Relaxed structures from a DFT study of Co on S's site in free-standing monolayer 2H-MoS2

They can include metastable forms and reference structures, such as a clean host or a free molecule. Learned potentials proposed many of the starting structures, and made any amorphous part.

A slab (CoMo36S71, charge -2, net moment 3 μB), relaxed in r2SCAN+rVV10:
108
Lattice="19.0338 0 0 -9.5169 16.4837 0 0 0 19" pbc="T T F"
S 0 1.838 7.899
S 3.235 1.807 7.892
S 15.803 1.808 7.896
S -1.591 4.618 7.91
S 1.591 4.619 7.908
S -7.896 15.555 7.916
S 7.895 15.553 7.915
S 6.367 1.826 7.969
S 9.518 1.828 7.987
S 12.669 1.826 7.97
S 4.767 4.585 7.969
S 7.935 4.581 7.991
S 11.099 4.581 7.991
S 14.267 4.585 7.97
S -3.176 7.339 7.978
S 0 7.341 7.969
S 3.176 7.339 7.977
S 6.347 7.334 7.995
S 9.517 7.332 8.002
S 12.687 7.334 7.996
S -4.759 10.076 7.997
S -1.585 10.076 7.99
S 1.585 10.076 7.989
S 4.759 10.076 7.996
S 7.931 10.08 8
S 11.103 10.08 8
S -6.34 12.817 7.982
S -3.162 12.81 7.986
S 0 12.813 7.989
S 3.163 12.81 7.986
S 6.339 12.816 7.981
S 9.517 12.827 7.982
S -4.724 15.548 7.953
S 4.726 15.549 7.954
S -1.574 15.556 7.981
S 1.575 15.556 7.981
Mo 1.651 2.744 9.396
Mo 17.387 2.745 9.401
Mo 9.515 16.482 9.425
Mo 3.2 0 9.483
Mo 15.836 -0.001 9.484
Mo 4.765 2.734 9.504
Mo 7.933 2.743 9.54
Mo 11.102 2.743 9.54
Mo 14.27 2.734 9.505
Mo -3.163 5.495 9.509
Mo -0.001 5.487 9.492
Mo 3.163 5.495 9.508
Mo 6.343 5.493 9.538
Mo 12.692 5.494 9.538
Mo -4.755 8.243 9.548
Mo -1.584 8.241 9.536
Mo 1.585 8.241 9.535
Mo 4.755 8.242 9.547
Mo -3.168 10.988 9.549
Mo 0 10.986 9.547
Mo 3.168 10.987 9.548
Mo 6.343 10.997 9.55
Mo 9.517 11.003 9.548
Mo -4.748 13.735 9.531
Mo -1.582 13.731 9.543
Mo 1.582 13.731 9.543
Mo 4.748 13.735 9.531
Mo -7.923 13.759 9.518
Mo 7.923 13.757 9.518
Mo -3.161 16.475 9.525
Mo 0.001 16.477 9.541
Mo 3.162 16.475 9.526
Mo 9.517 5.495 9.55
Mo 7.93 8.248 9.555
Mo 11.104 8.248 9.555
Mo -6.343 10.997 9.55
S 3.122 1.823 11.035
S 15.913 1.823 11.036
S -1.557 4.499 11.031
S 1.557 4.497 11.028
S -7.953 15.656 11.037
S 7.953 15.651 11.037
Co 0.009 1.842 11.099
S 6.332 1.824 11.081
S 9.517 1.827 11.096
S 12.703 1.824 11.082
S 4.738 4.563 11.065
S 7.924 4.574 11.097
S 11.11 4.574 11.098
S 14.296 4.563 11.067
S -3.159 7.307 11.089
S 0 7.297 11.073
S 3.16 7.306 11.089
S 6.338 7.321 11.101
S 9.517 7.328 11.108
S 12.696 7.321 11.102
S -4.756 10.076 11.104
S -1.584 10.064 11.101
S 1.584 10.064 11.101
S 4.756 10.075 11.104
S 7.932 10.087 11.105
S 11.102 10.088 11.106
S -6.348 12.848 11.09
S -3.172 12.823 11.098
S 0 12.817 11.102
S 3.173 12.822 11.098
S 6.348 12.847 11.09
S 9.517 12.862 11.079
S -4.762 15.576 11.068
S -1.587 15.566 11.094
S 1.588 15.566 11.094
S 4.763 15.575 11.069

A slab (CoMo36S71, charge -2, net moment 1 μB), relaxed in r2SCAN+rVV10:
108
Lattice="19.0338 0 0 -9.5169 16.4837 0 0 0 19" pbc="T T F"
S -0.007 1.837 7.896
S 3.247 1.811 7.889
S 15.815 1.814 7.899
S -1.605 4.633 7.9
S 1.579 4.589 7.923
S -4.719 15.548 7.95
S 7.9 15.544 7.907
S -7.905 15.567 7.919
S 6.374 1.826 7.971
S 9.522 1.828 7.989
S 12.674 1.826 7.971
S 4.764 4.581 7.975
S 7.933 4.581 7.995
S 11.096 4.581 7.993
S 14.262 4.586 7.969
S -3.184 7.346 7.976
S -0.002 7.349 7.96
S 3.172 7.32 7.984
S 6.344 7.331 8.001
S 9.514 7.333 8.005
S 12.683 7.336 7.996
S -4.763 10.082 7.995
S -1.586 10.081 7.986
S 1.588 10.075 7.99
S 4.756 10.068 8
S 7.929 10.078 8.003
S 11.1 10.081 8.001
S -6.344 12.825 7.982
S -3.162 12.814 7.984
S 0.004 12.814 7.988
S 3.167 12.811 7.988
S 6.336 12.811 7.983
S 9.516 12.827 7.984
S -1.569 15.557 7.98
S 1.582 15.558 7.982
S 4.734 15.551 7.958
Mo 19.006 -0.001 9.431
Mo 1.652 2.685 9.408
Mo 17.406 2.783 9.398
Mo 3.216 0.012 9.483
Mo 4.773 2.73 9.507
Mo 7.938 2.742 9.543
Mo 11.106 2.743 9.542
Mo 14.273 2.735 9.503
Mo -3.172 5.502 9.508
Mo -0.025 5.501 9.489
Mo 3.154 5.474 9.516
Mo 6.34 5.492 9.544
Mo 12.688 5.495 9.539
Mo -4.76 8.248 9.546
Mo -1.585 8.247 9.531
Mo 1.58 8.237 9.535
Mo -6.346 11.003 9.549
Mo -3.169 10.992 9.546
Mo 0.001 10.987 9.545
Mo -4.747 13.738 9.53
Mo -1.579 13.732 9.542
Mo 1.586 13.731 9.544
Mo 4.752 13.735 9.534
Mo -7.93 13.765 9.52
Mo 7.921 13.752 9.52
Mo -3.157 16.474 9.525
Mo 0.006 16.478 9.542
Mo 3.169 16.479 9.528
Mo 6.338 16.48 9.485
Mo 9.515 5.496 9.554
Mo 4.75 8.235 9.552
Mo 7.928 8.248 9.559
Mo 11.102 8.249 9.557
Mo 3.169 10.987 9.55
Mo 6.34 10.993 9.553
Mo 9.516 11.005 9.55
S 3.137 1.812 11.046
S 15.932 1.833 11.028
S -1.563 4.517 11.033
S 1.53 4.474 11.02
S 7.954 15.645 11.046
S -7.954 15.665 11.033
S 6.34 1.821 11.084
S 9.523 1.826 11.098
S 12.709 1.826 11.083
Co 0.014 1.881 11.084
S 4.736 4.557 11.073
S 7.924 4.573 11.102
S 11.11 4.575 11.1
S 14.292 4.563 11.067
S -3.163 7.316 11.086
S -0.006 7.304 11.073
S 3.151 7.294 11.09
S 6.335 7.319 11.106
S 9.516 7.329 11.111
S 12.694 7.324 11.102
S -4.758 10.081 11.102
S -1.585 10.067 11.098
S 1.583 10.062 11.099
S 4.752 10.069 11.107
S 7.93 10.087 11.109
S 11.102 10.09 11.107
S -3.171 12.825 11.096
S 0.002 12.817 11.101
S 3.174 12.823 11.1
S 6.346 12.843 11.093
S -6.352 12.854 11.088
S 9.517 12.863 11.082
S -4.756 15.574 11.07
S -1.583 15.565 11.094
S 1.594 15.567 11.095
S 4.772 15.578 11.07

A slab (CoMo36S71, charge -2, net moment 5 μB), relaxed in r2SCAN+rVV10:
108
Lattice="19.0338 0 0 -9.5169 16.4837 0 0 0 19" pbc="T T F"
S 0.002 1.832 7.82
S 3.211 1.819 7.861
S 6.357 1.834 7.943
S 12.683 1.834 7.947
S 15.833 1.82 7.872
S -1.59 4.607 7.873
S 1.594 4.627 7.856
S 4.766 4.581 7.936
S 14.272 4.581 7.945
S -3.177 7.33 7.947
S 3.179 7.337 7.938
S -0.004 7.352 7.923
S 1.587 10.082 7.948
S -6.34 12.811 7.943
S 3.164 12.815 7.948
S 6.338 12.81 7.937
S 9.519 12.814 7.935
S -7.901 15.543 7.86
S 7.892 15.538 7.854
S -4.739 15.557 7.925
S 4.733 15.558 7.922
S 9.517 1.835 7.964
S 7.935 4.578 7.965
S 11.105 4.579 7.968
S 6.35 7.327 7.961
S 9.519 7.325 7.973
S 12.69 7.325 7.968
S -4.761 10.072 7.964
S -1.589 10.08 7.953
S 4.759 10.073 7.957
S 7.932 10.069 7.961
S 11.106 10.07 7.965
S -3.167 12.817 7.953
S -0.003 12.823 7.956
S -1.581 15.566 7.953
S 1.579 15.568 7.953
Mo 1.594 2.763 9.344
Mo 9.506 16.471 9.343
Mo 3.166 0.004 9.441
Mo -1.579 2.741 9.366
Mo 0.005 5.493 9.441
Mo 6.348 16.48 9.441
Mo 6.343 0.003 9.495
Mo 9.516 0 9.512
Mo 12.689 0 9.495
Mo 4.745 2.738 9.472
Mo 7.925 2.745 9.514
Mo 11.109 2.744 9.516
Mo 14.293 2.739 9.48
Mo -3.156 5.483 9.48
Mo 3.16 5.49 9.468
Mo 6.339 5.492 9.508
Mo 9.518 5.492 9.523
Mo 12.698 5.49 9.514
Mo -4.752 8.239 9.516
Mo -1.585 8.242 9.495
Mo 1.584 8.243 9.49
Mo 4.755 8.239 9.507
Mo 7.93 8.243 9.519
Mo 11.106 8.243 9.523
Mo -6.345 10.996 9.514
Mo -3.172 10.99 9.512
Mo 0 10.99 9.507
Mo 3.171 10.99 9.506
Mo 6.346 10.994 9.507
Mo 9.517 10.996 9.507
Mo -4.761 13.737 9.495
Mo -1.587 13.737 9.509
Mo 1.586 13.736 9.507
Mo 4.755 13.738 9.49
Mo -7.929 13.754 9.471
Mo 7.928 13.75 9.467
S 3.075 1.828 10.99
S 15.952 1.821 10.994
S -1.53 4.504 10.994
S 1.546 4.518 10.986
S 4.731 4.565 11.033
S 14.305 4.562 11.044
S 0.002 7.302 11.026
S 3.158 7.306 11.043
S -6.359 12.847 11.049
S 6.355 12.845 11.042
S 9.515 12.853 11.032
S -4.784 15.583 11.026
S 4.779 15.578 11.026
S 7.963 15.633 10.986
S -7.978 15.656 10.988
S 6.316 1.831 11.05
S 9.515 1.83 11.067
S 12.717 1.826 11.052
S 7.921 4.574 11.068
S 11.114 4.574 11.071
S -3.153 7.304 11.052
S 6.337 7.322 11.065
S 9.515 7.327 11.075
S 12.699 7.32 11.071
S -4.758 10.076 11.067
S -1.584 10.066 11.059
S 1.587 10.067 11.055
S 4.757 10.075 11.06
S 7.93 10.083 11.065
S 11.102 10.085 11.068
S -3.178 12.828 11.06
S -0.001 12.821 11.061
S 3.178 12.824 11.055
S -1.595 15.57 11.06
S 1.594 15.57 11.058
Co 0.07 1.797 11.18

A slab (CoMo36S71, charge -2, net moment 3 μB), relaxed in HSE06:
108
Lattice="18.902 0 0 -9.451 16.3696 0 0 0 19" pbc="T T F"
S -0.001 1.817 7.878
S 3.189 1.792 7.879
S 6.31 1.814 7.941
S 12.588 1.814 7.938
S 15.711 1.797 7.876
S 4.723 4.544 7.941
S -1.582 4.611 7.867
S 1.57 4.591 7.88
S 14.17 4.551 7.934
S -3.155 7.295 7.935
S -0.001 7.308 7.923
S 3.151 7.284 7.941
S -1.572 10.016 7.944
S 1.577 10.014 7.947
S -6.285 12.717 7.933
S -3.136 12.726 7.944
S 0.005 12.733 7.95
S 3.145 12.729 7.948
S 6.29 12.721 7.936
S 9.451 12.723 7.931
S -7.824 15.422 7.865
S -4.696 15.442 7.921
S 7.836 15.434 7.874
S -1.563 15.455 7.947
S 1.572 15.456 7.948
S 4.711 15.451 7.931
S 9.45 1.816 7.955
S 7.873 4.543 7.956
S 11.021 4.545 7.954
S 6.297 7.273 7.956
S 9.448 7.272 7.959
S 12.6 7.277 7.952
S -4.722 10.004 7.95
S 4.722 10.002 7.954
S 7.872 9.998 7.952
S 11.028 9.999 7.951
Mo 15.753 -0.001 9.449
Mo 1.597 2.738 9.378
Mo 17.292 2.778 9.359
Mo -0.01 5.476 9.445
Mo 9.475 16.313 9.357
Mo -6.287 16.35 9.443
Mo 4.719 2.713 9.47
Mo 7.873 2.722 9.5
Mo 11.027 2.724 9.499
Mo 14.177 2.719 9.463
Mo -3.143 5.468 9.464
Mo 3.134 5.457 9.47
Mo 6.293 5.451 9.497
Mo 9.448 5.452 9.504
Mo 12.603 5.455 9.492
Mo -4.723 8.188 9.496
Mo -1.574 8.197 9.484
Mo 1.573 8.194 9.486
Mo 4.719 8.183 9.499
Mo 7.872 8.183 9.503
Mo 11.026 8.184 9.501
Mo -6.296 10.913 9.494
Mo -3.145 10.915 9.496
Mo 0.002 10.918 9.497
Mo 3.149 10.916 9.499
Mo 6.298 10.914 9.497
Mo 9.451 10.913 9.489
Mo -7.861 13.641 9.46
Mo -4.713 13.634 9.482
Mo -1.569 13.639 9.497
Mo 1.576 13.641 9.499
Mo 4.722 13.639 9.487
Mo 7.869 13.644 9.461
Mo -3.142 16.361 9.485
Mo 0.003 16.365 9.5
Mo 3.148 16.366 9.488
S 3.084 1.802 10.988
S 6.282 1.81 11.034
S 9.451 1.815 11.047
S 12.621 1.816 11.033
S 15.822 1.831 10.98
S -1.546 4.505 10.989
S 1.529 4.494 10.988
S 4.698 4.53 11.021
S 7.866 4.541 11.047
S 11.033 4.543 11.045
S 14.197 4.536 11.014
S -3.139 7.267 11.031
S -0.003 7.268 11.018
S 3.134 7.261 11.034
S 6.291 7.269 11.046
S 9.45 7.274 11.049
S 12.607 7.271 11.043
S -4.722 10.006 11.043
S -1.572 10.003 11.042
S 1.574 10.003 11.044
S 4.723 10.004 11.046
S 7.877 10.01 11.043
S 11.026 10.01 11.042
S -6.301 12.745 11.029
S -3.149 12.734 11.041
S 0.003 12.733 11.046
S 3.155 12.736 11.044
S 6.309 12.748 11.032
S 9.453 12.753 11.012
S -7.897 15.505 10.986
S -4.732 15.46 11.016
S -1.576 15.458 11.043
S 1.582 15.461 11.045
S 4.745 15.47 11.018
S 7.922 15.511 10.979
Co 0.019 1.828 11.135

A slab (CoMo36S71, charge +1, net moment 2 μB), relaxed in HSE06:
108
Lattice="18.902 0 0 -9.451 16.3696 0 0 0 19" pbc="T T F"
S -0.002 1.817 7.738
S 3.146 1.838 7.798
S 15.738 1.833 7.781
S 1.589 4.533 7.798
S 14.166 4.549 7.847
S -1.593 4.554 7.778
S -3.16 7.274 7.843
S 0.002 7.28 7.831
S -1.578 10.004 7.845
S 1.58 10.002 7.849
S -6.306 12.723 7.843
S -3.151 12.729 7.845
S 0.001 12.732 7.849
S 9.447 12.721 7.847
S -7.879 15.442 7.778
S 7.882 15.441 7.781
S -4.72 15.459 7.831
S -1.574 15.465 7.85
S 4.72 15.457 7.832
S 6.296 1.829 7.854
S 9.448 1.825 7.862
S 12.6 1.829 7.851
S 4.727 4.548 7.857
S 7.873 4.549 7.868
S 11.02 4.549 7.865
S 3.157 7.266 7.854
S 6.301 7.272 7.868
S 9.447 7.273 7.87
S 12.594 7.273 7.861
S -4.732 10 7.854
S 4.73 9.997 7.862
S 7.874 9.997 7.865
S 11.021 9.997 7.861
S 3.153 12.728 7.85
S 6.309 12.725 7.851
S 1.574 15.464 7.85
Mo 0 0.024 9.281
Mo 3.123 0.013 9.345
Mo 15.781 0.016 9.342
Mo -1.554 2.716 9.28
Mo 1.532 2.703 9.312
Mo -0.002 5.426 9.345
Mo 6.292 0.004 9.391
Mo 9.45 0.002 9.402
Mo 12.609 0.006 9.391
Mo 4.702 2.727 9.394
Mo 7.868 2.729 9.411
Mo 11.03 2.73 9.41
Mo 14.196 2.729 9.388
Mo 3.138 5.436 9.394
Mo 15.757 5.444 9.38
Mo 6.295 5.453 9.415
Mo 9.448 5.455 9.418
Mo 12.601 5.454 9.408
Mo -1.577 8.176 9.386
Mo 1.575 8.175 9.391
Mo 4.722 8.177 9.411
Mo 7.873 8.183 9.418
Mo 11.024 8.183 9.414
Mo 14.176 8.18 9.402
Mo -3.153 10.911 9.396
Mo 0 10.909 9.395
Mo 3.152 10.911 9.402
Mo 6.304 10.915 9.41
Mo 9.449 10.914 9.408
Mo 12.597 10.914 9.402
Mo -4.734 13.643 9.386
Mo -1.578 13.643 9.395
Mo 1.579 13.643 9.397
Mo 4.735 13.645 9.391
Mo 7.886 13.657 9.388
Mo 11.018 13.652 9.38
S 3.065 1.805 10.903
S 6.277 1.815 10.947
S 12.623 1.818 10.944
S 15.843 1.81 10.897
S -1.537 4.486 10.886
S 1.52 4.479 10.903
S 14.19 4.542 10.941
S -0.004 7.241 10.916
S -3.141 7.259 10.937
S 3.135 7.256 10.947
S -4.725 10.004 10.948
S -1.576 9.994 10.939
S 1.572 9.995 10.943
S -6.31 12.747 10.937
S -3.158 12.736 10.939
S -0.001 12.731 10.941
S 3.157 12.738 10.944
S 9.454 12.746 10.941
S 6.311 12.751 10.944
S -7.909 15.524 10.886
S -4.756 15.474 10.917
S -1.584 15.461 10.943
S 1.584 15.463 10.944
S 4.758 15.479 10.917
S 7.914 15.543 10.897
S 9.45 1.816 10.955
S 4.708 4.537 10.952
S 7.87 4.542 10.965
S 11.03 4.544 10.962
S 6.294 7.272 10.965
S 9.45 7.275 10.966
S 12.605 7.273 10.957
S 4.723 10.003 10.955
S 7.875 10.008 10.962
S 11.027 10.008 10.957
Co -0.123 1.751 11.262

A slab (CoMo36S71, net moment 3 μB), relaxed in HSE06:
108
Lattice="18.902 0 0 -9.451 16.3696 0 0 0 19" pbc="T T F"
S 0 1.828 7.768
S 3.2 1.805 7.787
S 15.702 1.804 7.786
S -1.586 4.568 7.807
S 1.587 4.567 7.809
S -7.894 15.461 7.841
S 7.895 15.461 7.841
S 6.319 1.816 7.863
S 9.451 1.817 7.878
S 12.583 1.816 7.862
S 4.736 4.554 7.869
S 7.881 4.552 7.886
S 11.022 4.552 7.886
S 14.167 4.554 7.868
S -3.159 7.272 7.883
S 0.001 7.28 7.868
S 3.16 7.272 7.883
S 6.307 7.282 7.897
S 9.451 7.283 7.902
S 12.596 7.282 7.896
S -4.733 10.002 7.9
S -1.578 9.998 7.888
S 1.579 9.998 7.888
S 4.734 10.002 7.9
S 7.881 10.009 7.906
S 11.022 10.009 7.906
S -6.313 12.732 7.892
S -3.151 12.72 7.885
S 0 12.72 7.884
S 3.152 12.72 7.885
S 6.314 12.732 7.892
S 9.451 12.737 7.898
S -4.712 15.442 7.858
S -1.569 15.449 7.873
S 1.57 15.449 7.873
S 4.713 15.442 7.858
Mo 1.608 2.694 9.283
Mo 17.293 2.696 9.28
Mo 3.147 0.009 9.374
Mo 15.756 0.009 9.374
Mo 0.002 0.071 9.36
Mo 4.728 2.719 9.394
Mo 7.877 2.725 9.425
Mo 11.026 2.725 9.425
Mo 14.174 2.72 9.393
Mo 0 5.429 9.377
Mo 3.146 5.436 9.409
Mo 15.757 5.436 9.408
Mo 6.302 5.454 9.433
Mo 9.451 5.457 9.44
Mo 12.601 5.454 9.432
Mo -1.575 8.171 9.427
Mo 1.576 8.171 9.427
Mo 4.726 8.179 9.443
Mo 14.177 8.179 9.443
Mo -6.305 10.92 9.449
Mo -3.151 10.908 9.439
Mo 0 10.903 9.435
Mo 3.152 10.908 9.44
Mo 6.306 10.92 9.449
Mo -4.727 13.641 9.426
Mo -1.575 13.635 9.428
Mo 1.576 13.635 9.428
Mo 4.728 13.641 9.426
Mo -7.885 13.668 9.433
Mo 7.886 13.668 9.433
Mo -3.148 16.367 9.411
Mo 0 16.364 9.423
Mo 3.149 16.367 9.411
Mo 7.877 8.188 9.452
Mo 11.026 8.188 9.451
Mo 9.451 10.924 9.454
S 3.108 1.808 10.916
S 15.795 1.809 10.915
S -1.532 4.446 10.915
S 1.533 4.447 10.915
S -4.74 15.474 10.947
S 4.741 15.474 10.947
S -7.897 15.553 10.939
S 7.899 15.553 10.938
S 6.289 1.814 10.959
S 9.452 1.812 10.972
S 12.614 1.814 10.959
S 4.716 4.527 10.959
S 7.873 4.538 10.981
S 11.03 4.539 10.981
S 14.187 4.527 10.958
S -3.139 7.245 10.974
S 0 7.233 10.953
S 3.14 7.245 10.974
S 6.297 7.267 10.991
S 9.451 7.272 10.996
S 12.606 7.266 10.991
S -4.724 10.001 10.991
S -1.573 9.988 10.981
S 1.574 9.988 10.981
S 4.725 10.001 10.991
S 7.876 10.011 11.001
S 11.027 10.011 11.001
S -3.152 12.734 10.979
S 0 12.727 10.977
S 3.153 12.734 10.979
S -6.307 12.757 10.983
S 6.308 12.757 10.983
S 9.451 12.761 10.99
S -1.579 15.46 10.969
S 1.58 15.46 10.969
Co 0 2.032 11.232

A slab (CoMo36S71, charge +1, net moment 2 μB), relaxed in r2SCAN+rVV10:
108
Lattice="19.0338 0 0 -9.5169 16.4837 0 0 0 19" pbc="T T F"
S 0 1.831 7.761
S 15.838 1.844 7.807
S -1.597 4.606 7.804
S -7.912 15.545 7.805
S 7.93 15.541 7.807
S 6.339 1.845 7.907
S 9.515 1.841 7.915
S 12.688 1.846 7.899
S 3.162 1.855 7.854
S 1.602 4.558 7.854
S 4.761 4.58 7.911
S 7.928 4.582 7.921
S 11.096 4.582 7.914
S 14.264 4.583 7.888
S -3.179 7.333 7.884
S 0.009 7.337 7.876
S 3.181 7.315 7.907
S 6.346 7.322 7.921
S 9.513 7.323 7.92
S 12.683 7.326 7.906
S -4.76 10.072 7.899
S -1.583 10.078 7.892
S 1.597 10.074 7.9
S 4.766 10.067 7.915
S 7.93 10.066 7.914
S 11.1 10.067 7.907
S -6.342 12.811 7.884
S -3.167 12.821 7.892
S 0.007 12.824 7.899
S 3.18 12.818 7.901
S 6.357 12.812 7.899
S 9.515 12.809 7.888
S -4.744 15.57 7.877
S -1.58 15.576 7.9
S 1.588 15.575 7.9
S 4.752 15.564 7.875
Mo 0.003 0.016 9.3
Mo -1.571 2.742 9.299
Mo 3.151 0.014 9.396
Mo 12.702 0.009 9.446
Mo 15.895 0.019 9.383
Mo 1.524 2.711 9.38
Mo 14.302 2.751 9.438
Mo -3.164 5.486 9.423
Mo 0.002 5.469 9.396
Mo -1.584 8.236 9.438
Mo 1.589 8.234 9.45
Mo -7.934 13.747 9.423
Mo -4.762 13.74 9.439
Mo 4.773 13.742 9.446
Mo 7.947 13.757 9.438
Mo 6.34 0.006 9.45
Mo 9.52 0.005 9.462
Mo 4.733 2.747 9.456
Mo 7.924 2.75 9.473
Mo 11.11 2.751 9.469
Mo 3.159 5.472 9.456
Mo 6.339 5.491 9.478
Mo 9.516 5.494 9.478
Mo 12.692 5.494 9.462
Mo -4.756 8.239 9.455
Mo 4.757 8.234 9.473
Mo 7.93 8.241 9.478
Mo 11.103 8.242 9.469
Mo -6.345 10.992 9.455
Mo -3.171 10.99 9.45
Mo 0.005 10.988 9.452
Mo 3.179 10.989 9.462
Mo 6.352 10.993 9.469
Mo 9.518 10.991 9.462
Mo -1.584 13.74 9.452
Mo 1.595 13.741 9.455
S -1.546 4.513 10.93
S -7.967 15.635 10.931
S 3.08 1.816 10.968
S 6.32 1.828 11.015
S 9.519 1.831 11.024
S 12.721 1.835 11.006
S 15.981 1.823 10.952
S 1.526 4.506 10.968
S 4.739 4.567 11.022
S 7.927 4.576 11.034
S 11.112 4.579 11.028
S 14.297 4.576 10.997
S -3.16 7.309 10.995
S -0.002 7.293 10.98
S 3.157 7.307 11.015
S 6.34 7.324 11.034
S 9.52 7.328 11.033
S 12.698 7.326 11.019
S -4.755 10.075 11.009
S -1.583 10.065 11.002
S 1.586 10.067 11.01
S 4.76 10.075 11.024
S 7.935 10.081 11.028
S 11.108 10.08 11.019
S -6.353 12.839 10.995
S -3.177 12.826 11.002
S 0.004 12.823 11.007
S 3.186 12.831 11.01
S 6.364 12.846 11.006
S 9.526 12.841 10.997
S -4.788 15.582 10.98
S -1.592 15.571 11.01
S 1.602 15.575 11.01
S 4.801 15.592 10.975
S 7.984 15.675 10.952
Co -0.298 1.661 11.239

A slab (CoMo36S71, charge +1, net moment 2 μB), relaxed in rev-vdW-DF2:
108
Lattice="19.0201 0 0 -9.5101 16.4719 0 0 0 19" pbc="T T F"
S -0.002 1.83 7.789
S 15.827 1.839 7.846
S -1.601 4.592 7.847
S -7.919 15.535 7.846
S 7.921 15.533 7.845
S 3.175 1.843 7.86
S 6.339 1.839 7.922
S 9.507 1.837 7.933
S 12.673 1.84 7.92
S 1.599 4.574 7.86
S 4.759 4.578 7.923
S 7.924 4.578 7.938
S 11.089 4.578 7.936
S 14.253 4.579 7.916
S -3.181 7.322 7.915
S 0.001 7.332 7.902
S 3.177 7.316 7.922
S 6.342 7.319 7.938
S 9.506 7.319 7.942
S 12.672 7.32 7.934
S -4.762 10.062 7.928
S -1.589 10.067 7.919
S 1.588 10.066 7.922
S 4.759 10.06 7.933
S 7.924 10.059 7.936
S 11.09 10.06 7.934
S -6.344 12.801 7.915
S -3.171 12.807 7.919
S -0.001 12.811 7.922
S 3.169 12.805 7.921
S 6.345 12.801 7.92
S 9.507 12.8 7.915
S 4.739 15.548 7.897
S -4.745 15.553 7.901
S -1.584 15.56 7.922
S 1.579 15.56 7.921
Mo -0.003 0.028 9.358
Mo 3.147 0.012 9.431
Mo 15.868 0.011 9.425
Mo -1.562 2.728 9.359
Mo 1.546 2.723 9.389
Mo -0.001 5.465 9.432
Mo 6.333 0.004 9.482
Mo 9.508 0.002 9.494
Mo 12.684 0.005 9.48
Mo 4.733 2.744 9.479
Mo 7.917 2.747 9.502
Mo 11.097 2.747 9.501
Mo 14.282 2.744 9.473
Mo -3.164 5.478 9.468
Mo 3.157 5.473 9.479
Mo 6.335 5.488 9.504
Mo 9.507 5.49 9.51
Mo 12.68 5.488 9.5
Mo -1.588 8.228 9.479
Mo 1.585 8.227 9.483
Mo 4.752 8.229 9.502
Mo 7.923 8.234 9.51
Mo 11.092 8.235 9.507
Mo 14.263 8.231 9.497
Mo -3.174 10.979 9.491
Mo -0.001 10.977 9.488
Mo 3.171 10.979 9.495
Mo 6.342 10.983 9.501
Mo 9.508 10.983 9.499
Mo 12.675 10.983 9.497
Mo -7.933 13.739 9.468
Mo -4.764 13.728 9.479
Mo -1.589 13.728 9.488
Mo 1.587 13.728 9.489
Mo 4.761 13.728 9.48
Mo 7.932 13.742 9.473
S 3.084 1.82 11.006
S 15.939 1.816 10.998
S -1.543 4.509 10.991
S 1.533 4.506 11.007
S 14.281 4.566 11.05
S -3.161 7.301 11.05
S -0.003 7.287 11.028
S -6.353 12.829 11.049
S 9.51 12.83 11.049
S -7.962 15.627 10.99
S -4.786 15.572 11.027
S 4.783 15.573 11.025
S 7.958 15.641 10.998
S 6.315 1.828 11.056
S 9.508 1.828 11.067
S 12.702 1.829 11.053
S 4.736 4.565 11.057
S 7.918 4.572 11.076
S 11.099 4.573 11.074
S 3.156 7.3 11.056
S 6.333 7.317 11.076
S 9.509 7.32 11.079
S 12.684 7.317 11.071
S -4.756 10.066 11.063
S -1.586 10.056 11.054
S 1.581 10.057 11.056
S 4.752 10.066 11.067
S 7.924 10.071 11.073
S 11.094 10.071 11.071
S -3.179 12.816 11.053
S -0.002 12.811 11.055
S 3.176 12.817 11.055
S 6.35 12.831 11.053
S -1.595 15.559 11.056
S 1.593 15.56 11.055
Co -0.101 1.768 11.211
